Relaxed structures from a DFT study of interstitial O at the 30° Shockley partial in Ge (Fd-3m)

They can include metastable forms and reference structures, such as a clean host or a free molecule. Learned potentials proposed many of the starting structures, and made any amorphous part.

The defect in the dipole's cell (Ge576O), relaxed in r2SCAN:
577
Lattice="21.4749 -19.7064 0.976 20.3655 19.7064 -0.8394 0 0 16.0607" pbc="T T T"
Ge 12.515 9.425 -0.338
Ge 28.774 10.248 -0.286
Ge 17.225 6.144 -0.165
Ge 26.496 6.96 -0.193
Ge 19.527 9.417 -0.151
Ge 26.473 9.41 -0.201
Ge 14.856 10.233 -0.215
Ge 14.884 12.703 -0.19
Ge 21.941 2.859 -0.055
Ge 17.278 3.686 -0.096
Ge 24.244 3.684 -0.083
Ge 24.189 6.138 -0.138
Ge 19.546 6.958 -0.136
Ge 21.846 10.234 -0.147
Ge 21.855 12.692 -0.117
Ge 17.224 13.513 -0.123
Ge 24.17 13.513 -0.145
Ge 24.207 15.97 -0.078
Ge 17.287 15.974 -0.043
Ge 19.628 16.806 -0.02
Ge 19.747 -0.417 0.082
Ge 15.196 0.404 0.07
Ge 22.047 0.403 0.056
Ge 12.932 -0.43 0.152
Ge 12.969 -2.902 0.286
Ge 26.88 -2.867 0.27
Ge 29.328 -6.95 0.427
Ge 10.747 -6.304 0.459
Ge 31.665 -6.095 0.531
Ge 10.74 -3.898 0.458
Ge 31.667 -3.601 0.474
Ge 8.411 -7.027 0.581
Ge 6.143 -2.894 0.7
Ge 34.041 -2.834 0.878
Ge 6.206 -0.409 0.873
Ge 3.951 0.429 0.971
Ge 41.326 -0.43 1.122
Ge 39.053 0.415 1.191
Ge 4.236 2.887 1.202
Ge 6.604 3.687 1.281
Ge 34.272 -0.384 1.352
Ge 6.65 6.155 1.368
Ge 34.568 3.771 1.498
Ge 34.586 6.21 1.541
Ge 8.998 6.94 1.58
Ge 11.348 10.268 1.642
Ge 32.26 3.01 1.723
Ge 13.713 6.136 1.746
Ge 29.948 7.028 1.683
Ge 29.939 9.462 1.701
Ge 9.599 -0.654 1.793
Ge 11.435 2.81 1.753
Ge 13.755 3.67 1.831
Ge 27.661 6.161 1.809
Ge 16.042 6.956 1.827
Ge 16.032 9.419 1.806
Ge 25.314 10.228 1.816
Ge 25.314 12.678 1.843
Ge 18.456 2.862 1.936
Ge 25.41 2.868 1.93
Ge 20.768 3.681 1.94
Ge 27.702 3.708 1.865
Ge 20.712 6.138 1.881
Ge 23.024 6.956 1.869
Ge 23.002 9.41 1.857
Ge 18.361 10.234 1.855
Ge 18.38 12.694 1.886
Ge 20.706 13.514 1.903
Ge 30.084 -0.394 2.031
Ge 25.518 0.412 2.035
Ge 20.76 15.972 1.978
Ge 23.083 16.804 1.957
Ge 16.282 -0.42 2.13
Ge 23.228 -0.419 2.068
Ge 11.748 0.383 2.133
Ge 18.58 0.408 2.085
Ge 18.777 -16.816 2.196
Ge 21.096 -15.984 2.174
Ge 21.143 -13.525 2.249
Ge 21.063 -3.692 2.209
Ge 16.419 -2.875 2.224
Ge 23.374 -2.873 2.214
Ge 16.528 -12.685 2.307
Ge 23.469 -12.707 2.264
Ge 16.526 -10.236 2.333
Ge 23.482 -10.246 2.296
Ge 18.837 -9.419 2.293
Ge 25.811 -9.432 2.344
Ge 18.811 -6.965 2.28
Ge 25.797 -6.968 2.323
Ge 14.172 -6.164 2.346
Ge 21.123 -6.147 2.268
Ge 14.127 -3.71 2.291
Ge 28.08 -3.681 2.321
Ge 28.126 -6.147 2.405
Ge 9.582 -3.011 2.432
Ge 30.401 -2.822 2.402
Ge 32.239 0.649 2.35
Ge 30.494 -10.28 2.511
Ge 11.895 -9.457 2.458
Ge 11.881 -7.019 2.481
Ge 32.845 -6.953 2.573
Ge 7.255 -6.217 2.608
Ge 7.277 -3.778 2.653
Ge 35.194 -6.167 2.782
Ge 7.577 0.374 2.801
Ge 35.242 -3.699 2.865
Ge 37.613 -2.898 2.946
Ge 2.855 -0.43 2.978
Ge 0.581 0.416 3.04
Ge 37.902 -0.438 3.171
Ge 35.643 0.398 3.27
Ge 7.802 2.822 3.272
Ge 35.703 2.884 3.449
Ge 10.177 6.08 3.624
Ge 33.429 7.013 3.568
Ge 10.173 3.583 3.686
Ge 31.097 3.889 3.693
Ge 31.09 6.297 3.692
Ge 12.512 6.936 3.726
Ge 12.517 9.42 3.679
Ge 28.782 10.25 3.734
Ge 26.497 6.975 3.821
Ge 26.475 9.424 3.815
Ge 14.855 10.236 3.8
Ge 14.879 12.706 3.826
Ge 14.949 2.855 3.884
Ge 28.866 2.893 3.865
Ge 17.272 3.679 3.924
Ge 24.244 3.689 3.931
Ge 17.219 6.139 3.854
Ge 24.193 6.143 3.876
Ge 19.542 6.955 3.882
Ge 19.526 9.415 3.866
Ge 21.847 10.233 3.87
Ge 21.862 12.692 3.9
Ge 17.219 13.514 3.896
Ge 24.181 13.513 3.871
Ge 24.229 15.972 3.936
Ge 28.898 0.421 3.999
Ge 21.942 2.863 3.959
Ge 17.275 15.975 3.977
Ge 19.613 16.805 3.999
Ge 19.773 -0.415 4.087
Ge 26.631 -0.414 4.079
Ge 15.074 0.402 4.121
Ge 22.062 0.408 4.062
Ge 22.23 -16.817 4.172
Ge 17.64 -15.98 4.225
Ge 24.567 -15.986 4.196
Ge 17.59 -3.696 4.232
Ge 24.554 -3.696 4.245
Ge 19.891 -2.87 4.204
Ge 12.767 -0.455 4.232
Ge 17.674 -13.523 4.293
Ge 24.624 -13.525 4.275
Ge 19.989 -12.701 4.265
Ge 26.963 -12.714 4.341
Ge 19.994 -10.243 4.296
Ge 22.314 -9.426 4.3
Ge 15.344 -6.972 4.342
Ge 22.291 -6.968 4.285
Ge 24.613 -6.154 4.314
Ge 17.648 -6.15 4.288
Ge 12.971 -2.902 4.309
Ge 26.869 -2.862 4.286
Ge 13.068 -10.262 4.432
Ge 26.987 -10.244 4.366
Ge 15.367 -9.421 4.35
Ge 29.334 -6.948 4.44
Ge 29.327 -9.432 4.489
Ge 10.699 -6.171 4.485
Ge 31.674 -6.095 4.538
Ge 10.683 -3.709 4.492
Ge 31.687 -3.6 4.474
Ge 8.403 -7.013 4.601
Ge 6.188 -2.928 4.709
Ge 6.405 -0.46 4.828
Ge 34.08 -2.859 4.872
Ge 4.106 0.406 4.947
Ge 32.311 0.642 4.929
Ge 34.454 -0.424 5.241
Ge 41.254 -0.429 5.161
Ge 38.978 0.415 5.226
Ge 4.258 2.876 5.208
Ge 6.619 3.679 5.278
Ge 6.659 6.149 5.373
Ge 34.59 3.778 5.475
Ge 34.594 6.215 5.548
Ge 32.292 2.997 5.597
Ge 9.004 6.939 5.59
Ge 29.944 7.032 5.73
Ge 29.938 9.464 5.734
Ge 11.347 10.269 5.656
Ge 11.404 2.792 5.784
Ge 13.701 6.125 5.768
Ge 27.655 6.165 5.823
Ge 16.034 6.95 5.845
Ge 16.028 9.416 5.821
Ge 25.312 10.224 5.837
Ge 30.254 -0.366 5.918
Ge 25.404 2.87 5.945
Ge 13.737 3.653 5.853
Ge 27.695 3.713 5.863
Ge 20.715 6.138 5.897
Ge 23.027 6.955 5.885
Ge 23.001 9.408 5.874
Ge 18.359 10.232 5.871
Ge 18.38 12.694 5.901
Ge 25.308 12.673 5.868
Ge 20.707 13.516 5.916
Ge 18.461 2.863 5.952
Ge 20.771 3.682 5.957
Ge 20.763 15.975 5.987
Ge 23.088 16.808 5.964
Ge 16.321 -0.421 6.102
Ge 23.193 -0.42 6.097
Ge 18.609 0.409 6.078
Ge 25.472 0.413 6.061
Ge 18.765 -16.817 6.214
Ge 21.087 -15.983 6.193
Ge 21.059 -3.693 6.226
Ge 16.424 -2.877 6.232
Ge 23.368 -2.873 6.229
Ge 21.138 -13.524 6.266
Ge 16.534 -12.682 6.314
Ge 23.464 -12.701 6.282
Ge 16.527 -10.233 6.346
Ge 23.482 -10.24 6.312
Ge 18.838 -9.418 6.309
Ge 18.809 -6.965 6.299
Ge 25.805 -6.959 6.337
Ge 21.121 -6.148 6.286
Ge 14.134 -3.713 6.313
Ge 28.099 -3.661 6.328
Ge 11.575 0.356 6.257
Ge 11.895 -9.461 6.443
Ge 25.813 -9.425 6.361
Ge 11.886 -7.025 6.443
Ge 14.177 -6.167 6.354
Ge 28.138 -6.133 6.415
Ge 30.434 -2.801 6.396
Ge 30.495 -10.281 6.525
Ge 32.841 -6.952 6.589
Ge 7.248 -6.224 6.637
Ge 9.55 -3 6.584
Ge 7.255 -3.787 6.707
Ge 35.189 -6.169 6.801
Ge 35.235 -3.704 6.891
Ge 2.897 -0.424 6.939
Ge 7.396 0.413 6.928
Ge 37.596 -2.893 6.967
Ge 0.608 0.415 7.015
Ge 37.799 -0.425 7.21
Ge 9.531 -0.649 7.26
Ge 35.52 0.44 7.297
Ge 7.767 2.846 7.306
Ge 35.672 2.91 7.46
Ge 10.168 6.086 7.644
Ge 33.431 7.014 7.577
Ge 10.155 3.592 7.708
Ge 31.142 3.73 7.668
Ge 31.129 6.184 7.684
Ge 12.506 6.941 7.743
Ge 12.514 9.426 7.695
Ge 26.496 6.96 7.843
Ge 26.473 9.41 7.834
Ge 14.854 10.237 7.816
Ge 28.774 10.247 7.755
Ge 14.88 12.707 7.842
Ge 28.981 0.444 7.889
Ge 14.964 2.853 7.897
Ge 28.859 2.896 7.859
Ge 17.278 3.687 7.937
Ge 17.224 6.145 7.869
Ge 24.189 6.138 7.896
Ge 19.546 6.959 7.897
Ge 19.526 9.417 7.883
Ge 21.846 10.234 7.886
Ge 21.853 12.692 7.917
Ge 17.219 13.519 7.909
Ge 24.169 13.513 7.889
Ge 26.699 -0.414 8.031
Ge 21.942 2.859 7.978
Ge 24.244 3.684 7.951
Ge 17.279 15.982 7.989
Ge 24.206 15.97 7.956
Ge 19.62 16.809 8.011
Ge 19.746 -0.416 8.12
Ge 15.197 0.405 8.105
Ge 22.046 0.404 8.099
Ge 22.236 -16.818 8.181
Ge 17.625 -15.98 8.241
Ge 24.575 -15.99 8.2
Ge 19.887 -2.871 8.222
Ge 12.934 -0.43 8.185
Ge 17.667 -13.522 8.308
Ge 24.627 -13.528 8.283
Ge 19.984 -12.702 8.282
Ge 19.995 -10.244 8.312
Ge 22.315 -9.425 8.316
Ge 22.296 -6.966 8.299
Ge 24.618 -6.15 8.326
Ge 17.639 -6.149 8.305
Ge 17.584 -3.693 8.25
Ge 24.561 -3.691 8.255
Ge 12.969 -2.901 8.318
Ge 26.88 -2.863 8.292
Ge 26.968 -12.723 8.351
Ge 26.988 -10.25 8.379
Ge 13.05 -10.245 8.446
Ge 15.361 -9.428 8.365
Ge 15.333 -6.977 8.359
Ge 29.326 -9.433 8.502
Ge 29.33 -6.948 8.454
Ge 10.748 -6.304 8.492
Ge 10.741 -3.898 8.491
Ge 31.674 -3.598 8.486
Ge 8.411 -7.027 8.618
Ge 31.667 -6.093 8.555
Ge 6.142 -2.894 8.734
Ge 34.056 -2.852 8.888
Ge 6.205 -0.409 8.909
Ge 3.949 0.428 9.008
Ge 41.283 -0.425 9.152
Ge 38.992 0.415 9.215
Ge 4.234 2.887 9.234
Ge 34.33 -0.404 9.256
Ge 6.603 3.688 9.313
Ge 6.649 6.155 9.399
Ge 34.581 3.778 9.509
Ge 34.592 6.214 9.562
Ge 8.998 6.942 9.61
Ge 32.274 3.03 9.696
Ge 29.965 6.997 9.712
Ge 29.947 9.439 9.732
Ge 11.345 10.275 9.673
Ge 9.601 -0.654 9.826
Ge 11.435 2.811 9.784
Ge 13.712 6.138 9.778
Ge 27.67 6.149 9.838
Ge 16.029 9.423 9.838
Ge 30.028 -0.415 9.931
Ge 32.205 0.61 9.937
Ge 13.754 3.672 9.863
Ge 27.715 3.693 9.888
Ge 20.713 6.136 9.914
Ge 16.041 6.959 9.859
Ge 23.026 6.954 9.903
Ge 23.003 9.408 9.89
Ge 18.359 10.237 9.886
Ge 25.315 10.225 9.851
Ge 18.375 12.699 9.918
Ge 25.314 12.676 9.876
Ge 20.702 13.518 9.934
Ge 18.458 2.862 9.969
Ge 25.421 2.862 9.957
Ge 20.77 3.68 9.973
Ge 20.753 15.977 10.009
Ge 23.076 16.806 9.988
Ge 23.26 -0.417 10.099
Ge 18.584 0.407 10.123
Ge 25.564 0.407 10.061
Ge 18.762 -16.817 10.224
Ge 21.086 -15.987 10.204
Ge 21.068 -3.689 10.239
Ge 23.38 -2.872 10.244
Ge 16.285 -0.42 10.165
Ge 11.749 0.383 10.165
Ge 21.138 -13.528 10.278
Ge 16.532 -12.682 10.333
Ge 23.465 -12.709 10.294
Ge 23.48 -10.247 10.326
Ge 18.839 -9.417 10.322
Ge 18.813 -6.963 10.309
Ge 21.126 -6.145 10.298
Ge 14.128 -3.712 10.322
Ge 28.083 -3.683 10.344
Ge 16.42 -2.877 10.256
Ge 16.528 -10.234 10.361
Ge 25.81 -9.433 10.374
Ge 25.797 -6.969 10.352
Ge 14.172 -6.167 10.377
Ge 28.125 -6.148 10.432
Ge 30.402 -2.818 10.408
Ge 30.493 -10.277 10.541
Ge 11.897 -9.464 10.488
Ge 11.882 -7.025 10.511
Ge 9.582 -3.011 10.464
Ge 32.839 -6.943 10.607
Ge 7.255 -6.218 10.643
Ge 7.277 -3.779 10.686
Ge 35.188 -6.16 10.815
Ge 7.58 0.375 10.832
Ge 35.233 -3.692 10.903
Ge 37.598 -2.886 10.979
Ge 2.835 -0.427 11.008
Ge 0.552 0.417 11.069
Ge 37.817 -0.418 11.205
Ge 35.534 0.414 11.311
Ge 7.802 2.823 11.302
Ge 35.68 2.893 11.481
Ge 33.437 7 11.598
O 32.232 0.167 11.678
Ge 10.173 3.585 11.716
Ge 31.114 3.818 11.719
Ge 10.177 6.082 11.654
Ge 31.111 6.241 11.721
Ge 12.515 9.426 11.71
Ge 12.511 6.94 11.756
Ge 26.48 9.414 11.846
Ge 14.852 10.242 11.832
Ge 28.789 10.236 11.764
Ge 14.949 2.854 11.914
Ge 28.872 2.873 11.894
Ge 17.218 6.139 11.884
Ge 24.2 6.137 11.907
Ge 19.541 6.956 11.912
Ge 26.507 6.963 11.852
Ge 19.525 9.415 11.895
Ge 21.846 10.234 11.899
Ge 14.873 12.715 11.861
Ge 21.86 12.693 11.928
Ge 17.212 13.522 11.927
Ge 24.179 13.514 11.9
Ge 28.999 0.41 12.017
Ge 21.951 2.86 11.99
Ge 17.271 3.679 11.954
Ge 24.255 3.681 11.962
Ge 17.266 15.985 12.009
Ge 24.227 15.973 11.964
Ge 19.604 16.81 12.03
Ge 19.791 -0.415 12.119
Ge 26.706 -0.408 12.111
Ge 22.089 0.406 12.095
Ge 22.221 -16.817 12.202
Ge 24.561 -15.986 12.226
Ge 19.895 -2.871 12.235
Ge 15.073 0.401 12.152
Ge 17.626 -15.984 12.257
Ge 17.668 -13.525 12.324
Ge 24.621 -13.525 12.305
Ge 19.985 -12.703 12.296
Ge 19.993 -10.244 12.327
Ge 22.313 -9.426 12.33
Ge 22.293 -6.967 12.315
Ge 17.65 -6.151 12.318
Ge 24.616 -6.153 12.344
Ge 17.593 -3.697 12.263
Ge 24.563 -3.693 12.274
Ge 12.971 -2.904 12.339
Ge 26.881 -2.863 12.315
Ge 12.766 -0.456 12.262
Ge 26.961 -12.713 12.371
Ge 26.987 -10.243 12.396
Ge 15.367 -9.426 12.38
Ge 15.344 -6.975 12.372
Ge 13.068 -10.273 12.463
Ge 29.326 -9.428 12.518
Ge 29.334 -6.942 12.47
Ge 10.7 -6.175 12.515
Ge 10.684 -3.712 12.522
Ge 31.674 -3.568 12.504
Ge 8.407 -7.023 12.631
Ge 31.67 -6.072 12.57
Ge 6.186 -2.925 12.738
Ge 34.07 -2.846 12.915
Ge 6.402 -0.459 12.853
Ge 4.102 0.408 12.97
Ge 41.218 -0.422 13.191
Ge 4.257 2.877 13.236
Ge 38.927 0.418 13.263
Ge 6.618 3.68 13.307
Ge 34.503 -0.436 13.39
Ge 32.333 0.607 13.414
Ge 6.659 6.15 13.403
Ge 34.593 3.783 13.526
Ge 34.599 6.218 13.588
Ge 9.003 6.941 13.62
Ge 32.291 3.027 13.689
Ge 11.346 10.276 13.686
Ge 11.404 2.793 13.813
Ge 13.701 6.125 13.796
Ge 29.96 7.002 13.759
Ge 16.027 9.417 13.85
Ge 29.946 9.442 13.761
Ge 13.736 3.653 13.882
Ge 27.709 3.696 13.901
Ge 20.716 6.137 13.925
Ge 27.665 6.151 13.856
Ge 16.033 6.951 13.874
Ge 23.028 6.953 13.912
Ge 23.002 9.407 13.901
Ge 18.358 10.232 13.898
Ge 25.314 10.222 13.864
Ge 18.38 12.694 13.927
Ge 25.309 12.671 13.895
Ge 20.707 13.516 13.943
Ge 18.463 2.862 13.979
Ge 25.415 2.863 13.98
Ge 20.774 3.681 13.984
Ge 20.763 15.976 14.014
Ge 23.088 16.809 13.992
Ge 16.323 -0.422 14.129
Ge 23.233 -0.419 14.13
Ge 30.193 -0.384 14.085
Ge 18.612 0.408 14.102
Ge 25.528 0.408 14.101
Ge 18.751 -16.816 14.248
Ge 21.078 -15.985 14.224
Ge 21.133 -13.526 14.296
Ge 16.537 -12.679 14.35
Ge 23.46 -12.704 14.312
Ge 23.48 -10.243 14.342
Ge 18.84 -9.416 14.34
Ge 18.812 -6.963 14.329
Ge 21.124 -6.146 14.316
Ge 14.134 -3.716 14.343
Ge 21.065 -3.691 14.256
Ge 16.425 -2.878 14.261
Ge 23.376 -2.873 14.26
Ge 11.573 0.357 14.286
Ge 16.529 -10.231 14.379
Ge 25.81 -9.429 14.391
Ge 25.801 -6.965 14.368
Ge 14.178 -6.169 14.384
Ge 28.131 -6.142 14.448
Ge 28.092 -3.675 14.363
Ge 11.897 -9.468 14.473
Ge 11.886 -7.031 14.473
Ge 30.419 -2.818 14.451
Ge 30.494 -10.278 14.555
Ge 32.837 -6.942 14.62
Ge 9.549 -3.001 14.612
Ge 7.248 -6.224 14.662
Ge 7.255 -3.788 14.733
Ge 35.186 -6.16 14.842
Ge 35.225 -3.691 14.933
Ge 37.592 -2.888 15.009
Ge 2.897 -0.423 14.96
Ge 0.609 0.417 15.032
Ge 7.396 0.414 14.954
Ge 9.53 -0.648 15.286
Ge 37.808 -0.425 15.296
Ge 7.766 2.847 15.335
Ge 35.533 0.443 15.442
Ge 35.674 2.915 15.515
Ge 33.431 7.015 15.616
Ge 10.155 3.592 15.737
Ge 31.14 3.738 15.749
Ge 10.168 6.086 15.673
Ge 31.128 6.189 15.744
Ge 12.506 6.94 15.772
Ge 14.963 2.853 15.925
Ge 28.861 2.895 15.916
Ge 28.994 0.443 16.043
Ge 26.711 -0.415 16.117
Ge 22.236 -16.817 16.209
Ge 24.574 -15.99 16.229
Ge 17.626 -15.977 16.282
Ge 17.668 -13.52 16.345
Ge 24.627 -13.528 16.312
Ge 19.985 -12.701 16.315
Ge 19.995 -10.243 16.343
Ge 22.315 -9.425 16.347
Ge 22.296 -6.966 16.331
Ge 17.639 -6.148 16.335
Ge 17.585 -3.693 16.28
Ge 24.56 -3.692 16.29
Ge 19.887 -2.871 16.251
Ge 26.967 -12.723 16.381
Ge 26.987 -10.251 16.41
Ge 15.361 -9.427 16.397
Ge 15.334 -6.977 16.39
Ge 24.617 -6.151 16.359
Ge 13.051 -10.245 16.48
Ge 29.325 -9.434 16.533
